Relaxed surfaces of Co (Fm-3m)

Miller indices refer to the conventional cell with roughly a = 3.5 Å. A slab's termination, or an adsorbate's site, needn't be the most stable one. Unless it was free, the lattice is the bulk crystal's, which may come from another functional.

A (111) slab (Co4, net moment 7.3 μB), relaxed in r2SCAN:
4
Lattice="2.4842 0 0 -1.2421 2.1514 0 0 0 20.1051" pbc="T T F"
Co 0 0 7.088
Co 0 1.434 9.026
Co 1.242 0.717 11.08
Co 0 0 13.017

A (111) slab with F added as an adsorbate (Co16F, net moment 29.3 μB), relaxed in r2SCAN with the first 8 atoms held:
17
Lattice="4.9685 0 0 -2.4842 4.3028 0 0 0 20.1051" pbc="T T F"
Co 0 0 5.838
Co 2.484 0 5.838
Co -1.242 2.151 5.838
Co 1.242 2.151 5.838
Co 0 1.434 7.776
Co 2.484 1.434 7.776
Co -1.242 3.586 7.776
Co 1.242 3.586 7.776
Co 1.242 0.717 9.832
Co 3.726 0.71 9.836
Co 0.006 2.872 9.836
Co 2.478 2.872 9.836
Co -1.242 2.151 11.728
Co 1.242 2.195 11.808
Co 0.038 4.281 11.808
Co 2.446 4.281 11.808
F 1.242 0.717 13.207
